Relaxed structures from a DFT study of these cases:
- MoCl5 adsorbed on a full inhibitor layer of 2,2,6,6-tetramethyl-3,5-heptanedione (enol) (bound by Hthd → C11H19O2* + ½ H2; 1.3 per nm²) on bare W(110)
- the reaction MoCl5 → MoCl4* + Cl* at a full inhibitor layer of 2,2,6,6-tetramethyl-3,5-heptanedione (enol) (bound by Hthd → C11H19O2* + ½ H2; 1.3 per nm²) on bare W(110)
- the reaction MoCl5 → MoCl4* + Cl* at a full inhibitor layer of 2,2,6,6-tetramethyl-3,5-heptanedione (enol) (bound by Hthd → C11H19O2* + ½ H2; 1.3 per nm²), less one molecule per cell, on bare W(110)

They can include metastable forms and reference structures, such as a clean host or a free molecule. Learned potentials proposed many of the starting structures, and made any amorphous part.

A slab (C22Cl5H38MoO4W84, net moment 0.7 μB), relaxed in r2SCAN+rVV10 with the first 42 atoms held:
154
Lattice="12.9382 0 0 -5.9863 11.47 0 0 0 25" pbc="T T F"
W 3.862 0.273 6
W 11.586 0.819 6
W 6.373 1.365 6
W 1.159 1.912 6
W 8.883 2.458 6
W 3.669 3.004 6
W -1.545 3.55 6
W 6.179 4.096 6
W 0.965 4.643 6
W 8.69 5.189 6
W 3.476 5.735 6
W -1.738 6.281 6
W 5.986 6.827 6
W 0.772 7.374 6
W 8.497 7.92 6
W 3.283 8.466 6
W -1.931 9.012 6
W 5.793 9.558 6
W 0.579 10.104 6
W -4.635 10.651 6
W 3.09 11.197 6
W 0 0 8.235
W 7.724 0.546 8.235
W 2.51 1.092 8.235
W 10.235 1.639 8.235
W 5.021 2.185 8.235
W -0.193 2.731 8.235
W 7.531 3.277 8.235
W 2.317 3.823 8.235
W 10.042 4.37 8.235
W 4.828 4.916 8.235
W -0.386 5.462 8.235
W 7.338 6.008 8.235
W 2.124 6.554 8.235
W -3.09 7.101 8.235
W 4.635 7.647 8.235
W -0.579 8.193 8.235
W 7.145 8.739 8.235
W 1.931 9.285 8.235
W -3.283 9.832 8.235
W 4.441 10.378 8.235
W -0.772 10.924 8.235
W -1.54 3.537 10.441
W 5.965 6.824 10.434
W 3.868 0.257 10.458
W 11.584 0.822 10.468
W 6.37 1.369 10.459
W 1.155 1.898 10.5
W 8.871 2.435 10.482
W 3.66 3.023 10.473
W 6.177 4.108 10.468
W 0.955 4.637 10.462
W 8.704 5.168 10.451
W 3.464 5.741 10.469
W -1.752 6.269 10.477
W 0.778 7.384 10.467
W 8.519 7.947 10.499
W 3.28 8.48 10.511
W -1.931 9.004 10.464
W 5.81 9.554 10.463
W 0.572 10.121 10.455
W -4.622 10.658 10.524
W 3.078 11.182 10.551
W 10.275 1.67 12.617
W 5.026 2.118 12.617
W 2.312 3.836 12.628
W 10.018 4.313 12.648
W -0.383 5.442 12.56
W 7.297 6.053 12.562
W 2.068 6.518 12.638
W 4.587 7.654 12.636
W -0.603 8.198 12.615
W 7.164 8.713 12.643
W -0.762 10.887 12.563
W 2.656 1.173 12.731
W -0.18 2.701 12.667
W 7.532 3.352 12.662
W 4.773 4.93 12.704
W -3.034 7.08 12.677
W 4.541 10.386 12.692
W 6.935 11.421 12.715
W 1.796 9.294 12.768
W 7.727 0.524 12.866
W -3.239 9.82 12.879
O -5.169 10.082 14.14
O 10.133 0.299 14.195
O 3.9 9.041 14.16
O 0.317 1.288 14.273
Cl 6.44 2.348 14.691
H 2.661 6.479 14.7
Cl 6.616 7.339 14.733
C 2.458 0.177 14.77
C 8.85 0.344 14.828
C 1.641 1.39 14.782
Mo 6.978 4.836 14.801
Cl 9.681 5.476 14.773
C 2.603 9.15 14.769
C 2.12 10.541 14.769
H 1.856 4.219 14.939
C -3.908 10.22 14.889
H 0.916 6.833 15.136
H 0.175 3.683 15.216
Cl 4.641 4.922 15.153
H 3.398 0.373 15.272
H 1.205 10.611 15.347
H 9.121 3.026 15.518
C 1.95 6.838 15.484
H 10.718 2.28 15.617
C 1.183 3.703 15.645
H 8.79 7.549 15.682
H 3.834 2.595 15.757
H -2.458 8.011 15.885
C 1.695 2.322 16.002
C 2.387 8.213 15.963
C 9.74 2.35 16.101
C 9.075 0.986 16.235
H 4.39 7.395 16.204
H 2.063 6.103 16.279
C -3.468 8.128 16.287
H 0.351 8.903 16.324
C -3.87 9.59 16.301
H 4.893 11.201 16.353
H 1.137 4.326 16.54
C 3.113 2.445 16.558
H 7.004 8.966 16.63
H -1.837 10.323 16.634
H -0.247 1.621 16.723
C 3.694 8.024 16.754
H 7.234 10.703 16.754
C 1.277 8.73 16.882
C 10.051 0.059 16.985
H 7.08 0.348 16.952
H 7.345 2.097 17.017
H 4.197 8.96 16.972
C 7.69 9.739 16.971
C 7.825 1.128 17.122
H 3.412 1.57 17.13
C 0.761 1.789 17.104
H 9.873 2.799 17.089
H 3.177 3.306 17.227
Cl 7.41 4.947 17.175
C -2.802 10.293 17.151
H -3.501 7.714 17.297
H 1.559 9.65 17.395
H 3.54 10.657 17.369
H -3.083 11.304 17.431
H 1.132 0.862 17.533
H 1.065 7.974 17.641
H 3.47 7.522 17.699
H 10.465 0.596 17.842
H 0.702 2.526 17.909
H 7.792 9.639 18.054
H -2.665 9.721 18.071
H 8.136 1.052 18.167

A slab (C22Cl5H38MoO4W84, net moment 2.9 μB), relaxed in r2SCAN+rVV10 with the first 42 atoms held:
154
Lattice="12.9382 0 0 -5.9863 11.47 0 0 0 25" pbc="T T F"
W 3.862 0.273 6
W 11.586 0.819 6
W 6.373 1.365 6
W 1.159 1.912 6
W 8.883 2.458 6
W 3.669 3.004 6
W -1.545 3.55 6
W 6.179 4.096 6
W 0.965 4.643 6
W 8.69 5.189 6
W 3.476 5.735 6
W -1.738 6.281 6
W 5.986 6.827 6
W 0.772 7.374 6
W 8.497 7.92 6
W 3.283 8.466 6
W -1.931 9.012 6
W 5.793 9.558 6
W 0.579 10.104 6
W -4.635 10.651 6
W 3.09 11.197 6
W 0 0 8.235
W 7.724 0.546 8.235
W 2.51 1.092 8.235
W 10.235 1.639 8.235
W 5.021 2.185 8.235
W -0.193 2.731 8.235
W 7.531 3.277 8.235
W 2.317 3.823 8.235
W 10.042 4.37 8.235
W 4.828 4.916 8.235
W -0.386 5.462 8.235
W 7.338 6.008 8.235
W 2.124 6.554 8.235
W -3.09 7.101 8.235
W 4.635 7.647 8.235
W -0.579 8.193 8.235
W 7.145 8.739 8.235
W 1.931 9.285 8.235
W -3.283 9.832 8.235
W 4.441 10.378 8.235
W -0.772 10.924 8.235
W 3.872 0.25 10.447
W 6.366 1.364 10.443
W -1.926 8.993 10.445
W 11.58 0.846 10.47
W 1.154 1.905 10.511
W 8.866 2.446 10.471
W 3.662 2.993 10.469
W -1.541 3.561 10.453
W 6.18 4.102 10.458
W 0.962 4.634 10.502
W 8.688 5.193 10.462
W 3.477 5.738 10.479
W -1.744 6.276 10.475
W 5.99 6.826 10.458
W 0.779 7.366 10.473
W 8.512 7.934 10.484
W 3.291 8.469 10.507
W 5.804 9.556 10.473
W 0.578 10.111 10.453
W -4.635 10.671 10.523
W 3.082 11.177 10.518
W 10.262 1.701 12.61
W 5.055 2.165 12.598
W 7.495 3.276 12.618
W 2.408 3.843 12.638
W 9.954 4.341 12.589
W 4.855 4.932 12.614
W 7.307 6.03 12.587
W -0.61 8.172 12.607
W 7.101 8.745 12.644
W -0.768 10.911 12.552
W 12.891 0.015 12.687
W 2.658 1.06 12.728
W -0.228 2.719 12.748
W -0.358 5.465 12.651
W 2.1 6.513 12.696
W -3.065 7.089 12.674
W 4.605 7.669 12.672
W 1.794 9.246 12.735
W 4.484 10.425 12.688
W 7.668 0.553 12.785
W -3.248 9.771 12.753
O 9.895 0.366 14.169
O 0.678 1.309 14.177
O 3.92 9.088 14.176
O 7.217 10.101 14.242
C -4.398 9.954 14.738
C 1.999 10.494 14.73
C -3.586 11.182 14.692
C 8.577 0.376 14.756
C 1.983 1.124 14.758
H 1.853 3.83 14.76
Cl 9.475 5.653 14.753
H 2.824 6.426 14.792
C 2.606 9.155 14.756
Cl -0.512 4.264 14.888
H 3.635 3.478 14.954
H 1.039 6.821 15.049
H 7.606 7.457 15.015
H 8.256 3.127 15.224
H -2.659 11.043 15.237
H 1.06 10.47 15.267
H 9.963 2.657 15.413
C 2.652 3.446 15.432
C 2.04 6.82 15.488
H -2.586 8.068 15.648
H 4.411 1.4 15.882
H 6.449 1.604 15.88
C 2.339 2.035 15.93
C 8.966 2.596 15.869
C 7.493 8.022 15.947
C 2.435 8.214 15.957
H 6.478 8.419 15.963
C 8.544 1.146 16.079
H 4.501 7.534 16.136
C -4.431 9.161 16.052
H 2.656 4.161 16.255
H 2.018 6.105 16.312
H 0.235 2.277 16.445
C -3.044 8.667 16.435
H 0.381 8.802 16.411
C 7.12 1.183 16.633
C 3.613 1.542 16.617
H 10.525 0.478 16.691
C 3.77 8.103 16.713
H -2.365 9.498 16.651
Mo -2.315 4.658 16.845
H 7.617 7.321 16.773
H 6.75 0.2 16.924
C 1.186 2.096 16.937
H 8.931 3.083 16.857
C 1.35 8.716 16.909
H 4.203 9.08 16.933
H 7.081 10.597 16.881
C 9.502 0.479 17.073
H 3.462 0.608 17.16
C -4.942 10.077 17.177
H 3.951 2.293 17.335
H -3.103 8.057 17.336
H 1.616 9.677 17.35
H 3.214 10.92 17.263
Cl -0.872 6.353 17.413
H 1.092 1.175 17.505
H 7.088 1.824 17.516
H -4.188 10.81 17.456
H 1.347 2.908 17.646
H 3.604 7.58 17.657
H 1.227 8 17.72
H 9.503 1.019 18.02
Cl 8.806 5.333 18.137
H 7.777 9.474 18.061
Cl -1.527 3.136 18.401

A slab (C22Cl5H38MoO4W84, net moment 2.9 μB), relaxed in r2SCAN+rVV10 with the first 42 atoms held:
154
Lattice="12.9382 0 0 -5.9863 11.47 0 0 0 25" pbc="T T F"
W 3.862 0.273 6
W 11.586 0.819 6
W 6.373 1.365 6
W 1.159 1.912 6
W 8.883 2.458 6
W 3.669 3.004 6
W -1.545 3.55 6
W 6.179 4.096 6
W 0.965 4.643 6
W 8.69 5.189 6
W 3.476 5.735 6
W -1.738 6.281 6
W 5.986 6.827 6
W 0.772 7.374 6
W 8.497 7.92 6
W 3.283 8.466 6
W -1.931 9.012 6
W 5.793 9.558 6
W 0.579 10.104 6
W -4.635 10.651 6
W 3.09 11.197 6
W 0 0 8.235
W 7.724 0.546 8.235
W 2.51 1.092 8.235
W 10.235 1.639 8.235
W 5.021 2.185 8.235
W -0.193 2.731 8.235
W 7.531 3.277 8.235
W 2.317 3.823 8.235
W 10.042 4.37 8.235
W 4.828 4.916 8.235
W -0.386 5.462 8.235
W 7.338 6.008 8.235
W 2.124 6.554 8.235
W -3.09 7.101 8.235
W 4.635 7.647 8.235
W -0.579 8.193 8.235
W 7.145 8.739 8.235
W 1.931 9.285 8.235
W -3.283 9.832 8.235
W 4.441 10.378 8.235
W -0.772 10.924 8.235
W -1.535 3.563 10.441
W 3.867 0.25 10.46
W 11.584 0.842 10.463
W 6.371 1.365 10.452
W 1.157 1.912 10.512
W 8.871 2.446 10.482
W 3.664 2.993 10.472
W 6.177 4.1 10.465
W 0.967 4.631 10.468
W 8.684 5.184 10.461
W 3.477 5.733 10.477
W -1.742 6.281 10.474
W 5.984 6.82 10.451
W 0.778 7.373 10.485
W 8.503 7.944 10.484
W 3.295 8.475 10.491
W -1.931 9.006 10.457
W 5.803 9.563 10.472
W 0.567 10.096 10.473
W -4.634 10.678 10.524
W 3.094 11.175 10.514
W 10.269 1.714 12.605
W 5.052 2.174 12.607
W 10.018 4.35 12.603
W 4.847 4.926 12.615
W -0.394 5.425 12.626
W 7.303 6.002 12.605
W 2.128 6.508 12.611
W -3.115 7.127 12.599
W 7.1 8.716 12.604
W -0.78 10.893 12.561
W 12.89 0.004 12.726
W 2.658 1.118 12.746
W -0.178 2.732 12.686
W 7.517 3.25 12.655
W 2.366 3.86 12.67
W 4.61 7.671 12.665
W -0.592 8.183 12.691
W 4.498 10.477 12.7
W 7.673 0.516 12.753
W 1.835 9.211 12.773
W -3.275 9.825 12.828
O 3.849 9.124 14.098
O 7.551 10.081 14.146
O 9.767 0.429 14.182
O 0.588 1.341 14.221
Cl 9.266 5.717 14.635
H 2.785 3.97 14.718
C 8.445 0.406 14.761
C 1.917 1.272 14.777
C 2.596 9.184 14.81
C -4.122 10.055 14.83
C 1.939 10.504 14.753
C -3.493 11.385 14.786
H 7.392 3.01 14.868
Cl -0.451 6.668 14.851
H 0.951 3.84 15.008
H 9.206 3.036 15.098
H 2.003 6.514 15.244
H 7.685 7.635 15.166
H 0.995 10.431 15.277
H -2.549 11.388 15.325
C 1.948 3.679 15.416
H 3.773 6.67 15.363
H 4.312 2.363 15.578
C 8.252 2.787 15.552
H -2.514 8.044 15.588
H 6.063 1.081 15.721
C 2.171 2.262 15.917
C 2.824 6.903 15.856
C 8.201 1.323 15.965
C 7.642 8.227 16.081
C 2.68 8.399 16.113
H 6.678 8.73 16.095
H 2.061 4.401 16.226
C -4.19 9.273 16.157
Cl -1.47 3.753 16.279
C 3.615 2.182 16.404
H 8.11 3.451 16.409
H 4.835 8.471 16.358
C -2.828 8.645 16.448
C 6.803 1.061 16.526
H 0.525 8.559 16.471
H 10.265 1.107 16.646
H -2.04 9.39 16.597
Mo -2.144 5.932 16.662
H 0.225 1.719 16.765
H 2.801 6.361 16.806
H 3.852 1.221 16.863
H 7.698 7.547 16.933
C 3.948 8.848 16.861
H 4.022 9.933 16.922
H 6.73 0.106 17.049
C 1.471 8.694 16.996
C 9.255 1.083 17.057
C 1.214 2.023 17.104
H -5.439 10.775 17.113
H 6.55 1.848 17.239
H 3.781 2.953 17.159
C -4.537 10.199 17.325
H -2.889 8.076 17.391
H 1.519 9.713 17.382
H 9.088 0.122 17.543
H -3.719 10.888 17.534
H 1.089 2.946 17.672
H 1.606 1.267 17.777
H 9.189 1.863 17.819
H 1.466 8.016 17.847
H 3.935 8.443 17.876
Cl 9.001 5.464 18.091
H -4.714 9.604 18.224
Cl -0.627 6.391 18.363

A slab (C22H38O4W84), relaxed in r2SCAN+rVV10 with the first 42 atoms held:
148
Lattice="12.9382 0 0 -5.9863 11.47 0 0 0 25" pbc="T T F"
W 3.862 0.273 6
W 11.586 0.819 6
W 6.373 1.365 6
W 1.159 1.912 6
W 8.883 2.458 6
W 3.669 3.004 6
W -1.545 3.55 6
W 6.179 4.096 6
W 0.965 4.643 6
W 8.69 5.189 6
W 3.476 5.735 6
W -1.738 6.281 6
W 5.986 6.827 6
W 0.772 7.374 6
W 8.497 7.92 6
W 3.283 8.466 6
W -1.931 9.012 6
W 5.793 9.558 6
W 0.579 10.104 6
W -4.635 10.651 6
W 3.09 11.197 6
W 0 0 8.235
W 7.724 0.546 8.235
W 2.51 1.092 8.235
W 10.235 1.639 8.235
W 5.021 2.185 8.235
W -0.193 2.731 8.235
W 7.531 3.277 8.235
W 2.317 3.823 8.235
W 10.042 4.37 8.235
W 4.828 4.916 8.235
W -0.386 5.462 8.235
W 7.338 6.008 8.235
W 2.124 6.554 8.235
W -3.09 7.101 8.235
W 4.635 7.647 8.235
W -0.579 8.193 8.235
W 7.145 8.739 8.235
W 1.931 9.285 8.235
W -3.283 9.832 8.235
W 4.441 10.378 8.235
W -0.772 10.924 8.235
W 3.868 0.261 10.45
W 6.363 1.373 10.441
W -1.544 3.555 10.448
W 5.985 6.824 10.45
W -1.922 9.005 10.44
W 0.573 10.115 10.45
W 11.578 0.83 10.47
W 1.156 1.902 10.513
W 8.868 2.447 10.483
W 3.66 3.002 10.479
W 6.183 4.104 10.472
W 0.965 4.637 10.486
W 8.69 5.189 10.46
W 3.478 5.739 10.486
W -1.741 6.275 10.471
W 0.782 7.374 10.478
W 8.512 7.931 10.482
W 3.286 8.474 10.513
W 5.8 9.548 10.471
W -4.629 10.665 10.522
W 3.083 11.182 10.519
W 10.271 1.677 12.62
W 5.047 2.181 12.609
W 7.54 3.308 12.635
W 10.048 4.355 12.608
W 4.843 4.936 12.618
W -0.399 5.44 12.617
W 7.337 6.027 12.61
W -3.093 7.067 12.63
W -0.607 8.195 12.612
W 7.107 8.706 12.626
W -0.774 10.921 12.552
W 2.646 1.103 12.745
W -0.182 2.712 12.678
W 2.368 3.856 12.681
W 2.078 6.518 12.679
W 4.62 7.668 12.677
W 1.795 9.267 12.745
W 4.49 10.429 12.701
W 6.898 11.422 12.701
W 7.662 0.561 12.761
W -3.227 9.807 12.767
O 9.968 0.407 14.245
O 0.494 1.285 14.202
O 3.945 9.097 14.204
O 7.373 9.983 14.253
C 8.617 0.436 14.738
C -4.213 9.938 14.739
C 2.037 10.552 14.735
C -3.6 11.286 14.729
C 1.812 1.176 14.757
C 2.624 9.197 14.758
H 2.992 3.707 14.881
H 1.541 6.625 14.874
H 1.177 3.879 15.003
H 8.128 3.24 15.092
H 3.354 6.51 15.075
H 8.848 7.103 15.16
H 1.089 10.536 15.256
H -2.655 11.291 15.259
H 9.845 2.865 15.361
C 2.09 3.55 15.514
C 2.415 6.822 15.541
H 7.233 7.718 15.535
H -2.051 8.475 15.643
H 6.341 1.547 15.664
C 8.84 2.75 15.776
C 8.272 7.703 15.877
C 8.463 1.291 16.012
H 4.147 1.782 16.031
C 2.002 2.099 15.962
C 2.44 8.28 15.968
H 0.284 8.552 15.99
C -4.088 9.107 16.034
H -0.117 2.351 16.401
H 2.224 4.208 16.373
H 2.255 6.177 16.406
H 4.56 8.137 16.445
C -2.62 8.961 16.44
C 7.008 1.27 16.486
C 3.291 1.767 16.713
H 8.794 3.303 16.719
C 1.126 8.583 16.688
H -2.146 9.92 16.667
H 10.405 0.642 16.765
H 8.306 7.184 16.839
H 7.051 10.033 16.845
H 6.704 0.293 16.869
C 0.784 1.988 16.898
C 3.632 8.447 16.928
C 9.374 0.734 17.115
H 3.25 0.792 17.201
H 0.602 0.963 17.213
H 3.752 9.479 17.249
H 1.141 9.558 17.178
C -4.862 9.815 17.156
H 6.875 1.994 17.293
H -2.553 8.343 17.339
H -4.371 10.747 17.43
H 3.038 11.223 17.436
H 3.467 2.52 17.484
H 0.95 7.827 17.458
H 0.952 2.598 17.79
H 3.481 7.826 17.814
H 9.361 1.392 17.986
H 8.039 9.183 18.046

A slab (C22Cl5H38MoO4W84), relaxed in r2SCAN+rVV10 with the first 42 atoms held:
154
Lattice="12.9382 0 0 -5.9863 11.47 0 0 0 25" pbc="T T F"
W 3.862 0.273 6
W 11.586 0.819 6
W 6.373 1.365 6
W 1.159 1.912 6
W 8.883 2.458 6
W 3.669 3.004 6
W -1.545 3.55 6
W 6.179 4.096 6
W 0.965 4.643 6
W 8.69 5.189 6
W 3.476 5.735 6
W -1.738 6.281 6
W 5.986 6.827 6
W 0.772 7.374 6
W 8.497 7.92 6
W 3.283 8.466 6
W -1.931 9.012 6
W 5.793 9.558 6
W 0.579 10.104 6
W -4.635 10.651 6
W 3.09 11.197 6
W 0 0 8.235
W 7.724 0.546 8.235
W 2.51 1.092 8.235
W 10.235 1.639 8.235
W 5.021 2.185 8.235
W -0.193 2.731 8.235
W 7.531 3.277 8.235
W 2.317 3.823 8.235
W 10.042 4.37 8.235
W 4.828 4.916 8.235
W -0.386 5.462 8.235
W 7.338 6.008 8.235
W 2.124 6.554 8.235
W -3.09 7.101 8.235
W 4.635 7.647 8.235
W -0.579 8.193 8.235
W 7.145 8.739 8.235
W 1.931 9.285 8.235
W -3.283 9.832 8.235
W 4.441 10.378 8.235
W -0.772 10.924 8.235
W 6.192 4.098 10.445
W 3.447 5.754 10.439
W 3.874 0.282 10.472
W 11.586 0.823 10.477
W 6.381 1.383 10.487
W 1.161 1.922 10.507
W 8.902 2.431 10.47
W 3.661 3.019 10.48
W -1.533 3.538 10.467
W 0.949 4.642 10.468
W 8.702 5.176 10.471
W -1.753 6.263 10.469
W 5.977 6.811 10.453
W 0.762 7.392 10.464
W 8.507 7.928 10.49
W 3.27 8.483 10.482
W -1.925 9.013 10.457
W 5.798 9.535 10.459
W 0.57 10.139 10.465
W -4.632 10.674 10.506
W 3.09 11.184 10.519
W 7.607 3.286 12.641
W 4.766 4.948 12.599
W -0.407 5.429 12.603
W 2.059 6.557 12.588
W -3.095 7.124 12.644
W -0.582 8.21 12.598
W 7.139 8.72 12.605
W 4.5 10.37 12.644
W -0.793 10.854 12.597
W 10.28 1.617 12.662
W 5.118 2.215 12.676
W -0.119 2.726 12.689
W 2.345 3.855 12.683
W 10.059 4.374 12.666
W 7.255 5.999 12.669
W 4.586 7.634 12.654
W 6.936 11.38 12.687
W 2.606 1.195 12.762
W 1.82 9.317 12.758
W -3.25 9.88 12.77
W 7.761 0.55 12.871
O 0.599 1.245 14.12
O 3.903 9.016 14.144
O -5.208 10.018 14.141
O 10.409 0.231 14.278
Cl 5.718 0.741 14.578
Mo 6.261 4.267 14.554
Cl 6.334 7.448 14.588
H 2.541 6.528 14.662
C 9.118 0.345 14.84
C 1.868 1.205 14.829
Cl 8.735 4.253 14.829
C 2.622 9.18 14.758
C -3.925 9.999 14.792
C 2.275 10.608 14.764
C -3.416 11.375 14.757
Cl 3.792 4.431 14.853
H 8.758 7.178 14.888
H -2.427 7.627 14.949
H 0.8 6.971 15.032
H 10.454 2.603 15.244
H 3.504 0.007 15.293
C 1.814 6.896 15.424
H 1.399 10.751 15.382
H 1.438 3.907 15.459
C -3.384 7.613 15.5
H -0.046 3.05 15.834
C 2.319 8.24 15.939
C -3.726 9.034 15.98
H 7.495 2.262 16.123
C 0.989 3.195 16.148
H -1.636 9.61 16.103
C 9.277 1.009 16.233
C 1.741 1.862 16.211
C 10.383 2.075 16.194
H 3.86 2.454 16.245
H 1.842 6.127 16.2
H 0.318 9.023 16.174
H -3.252 6.933 16.345
H 4.249 7.278 16.254
H 11.348 1.603 16.351
H 0.016 0.553 16.54
H 7.094 9.43 16.455
C 7.968 1.547 16.794
C 3.58 7.961 16.776
C 1.184 8.797 16.8
C -2.495 9.494 16.77
H 4.701 10.917 16.791
C 3.108 2.012 16.891
Cl 6.28 4.73 16.925
C 7.973 8.98 16.915
H 7.252 0.745 16.991
H 10.228 2.815 16.981
H 4.137 8.863 17.014
C 0.897 0.906 17.076
H 0.973 3.646 17.144
H 3.487 1.047 17.232
H 7.719 7.947 17.158
C 3.821 11.412 17.208
H -2.663 10.436 17.29
H 1.482 0.037 17.365
H 1.454 9.693 17.357
H 3.071 10.662 17.443
H 0.88 8.036 17.523
H -2.243 8.739 17.516
H 8.152 2.063 17.738
H 3.29 7.477 17.712
H 3.011 2.649 17.772
H -4.772 9.501 17.852
H 0.568 1.412 17.987
H 10.103 0.426 18.142

A slab (C11Cl5H19MoO2W84, net moment 0.7 μB), relaxed in r2SCAN+rVV10 with the first 42 atoms held:
122
Lattice="12.9382 0 0 -5.9863 11.47 0 0 0 25" pbc="T T F"
W 3.862 0.273 6
W 11.586 0.819 6
W 6.373 1.365 6
W 1.159 1.912 6
W 8.883 2.458 6
W 3.669 3.004 6
W -1.545 3.55 6
W 6.179 4.096 6
W 0.965 4.643 6
W 8.69 5.189 6
W 3.476 5.735 6
W -1.738 6.281 6
W 5.986 6.827 6
W 0.772 7.374 6
W 8.497 7.92 6
W 3.283 8.466 6
W -1.931 9.012 6
W 5.793 9.558 6
W 0.579 10.104 6
W -4.635 10.651 6
W 3.09 11.197 6
W 0 0 8.235
W 7.724 0.546 8.235
W 2.51 1.092 8.235
W 10.235 1.639 8.235
W 5.021 2.185 8.235
W -0.193 2.731 8.235
W 7.531 3.277 8.235
W 2.317 3.823 8.235
W 10.042 4.37 8.235
W 4.828 4.916 8.235
W -0.386 5.462 8.235
W 7.338 6.008 8.235
W 2.124 6.554 8.235
W -3.09 7.101 8.235
W 4.635 7.647 8.235
W -0.579 8.193 8.235
W 7.145 8.739 8.235
W 1.931 9.285 8.235
W -3.283 9.832 8.235
W 4.441 10.378 8.235
W -0.772 10.924 8.235
W 6.352 1.388 10.444
W 3.864 0.262 10.454
W 11.573 0.819 10.496
W 1.143 1.909 10.512
W 8.876 2.449 10.475
W 3.656 3.009 10.482
W -1.559 3.533 10.487
W 6.186 4.109 10.456
W 0.962 4.64 10.485
W 8.696 5.19 10.469
W 3.483 5.74 10.477
W -1.736 6.278 10.479
W 5.985 6.822 10.452
W 0.774 7.373 10.475
W 8.523 7.93 10.482
W 3.291 8.462 10.477
W -1.923 9.019 10.462
W 5.817 9.554 10.454
W 0.571 10.111 10.472
W -4.632 10.677 10.501
W 3.093 11.212 10.459
W 7.676 0.61 12.649
W 5.025 2.257 12.578
W 7.536 3.318 12.616
W 10.043 4.332 12.623
W 4.83 4.968 12.636
W -0.405 5.415 12.613
W 7.346 6.004 12.609
W -0.583 8.173 12.647
W 7.15 8.678 12.571
W 1.944 9.341 12.608
W 4.471 10.363 12.645
W -0.767 10.91 12.621
W 2.614 1.148 12.715
W -0.176 2.709 12.686
W 2.335 3.905 12.675
W 2.097 6.565 12.676
W -3.065 7.081 12.65
W 4.642 7.646 12.672
W 6.917 11.425 12.726
W 10.18 1.584 12.802
W -3.232 9.873 12.765
O 7.66 9.986 14.128
O 0.584 1.299 14.211
Cl 1.143 8.014 14.581
Cl 6.395 0.215 14.843
C 1.915 1.245 14.764
H 2.552 4.017 14.806
C -3.992 10.013 14.78
Mo 2.85 10.915 14.785
C -3.458 11.382 14.773
Cl 4.668 9.16 14.869
H -3.028 7.375 15.03
H 0.78 3.748 15.181
H 8.112 7.343 15.175
Cl 10.21 1.435 15.257
H -2.499 11.433 15.274
C 1.801 3.628 15.544
H 4.275 2.406 15.576
C -3.898 7.633 15.671
C 2.138 2.198 15.94
C -3.878 9.121 16.021
H -1.706 9.351 16.043
C 3.596 2.175 16.404
H 1.933 4.313 16.387
H 6.938 9.081 16.51
H 9.143 7.025 16.574
C -2.554 9.421 16.732
H 3.886 1.217 16.836
H 0.18 1.7 16.774
C 7.878 9.399 16.961
Cl 2.453 10.332 17.041
C 1.218 1.79 17.102
H 3.739 2.935 17.174
H -2.556 10.412 17.188
H -5.142 10.461 17.191
H 1.536 0.836 17.522
H -2.399 8.692 17.529
H 1.265 2.535 17.899
H 8.011 8.855 17.898
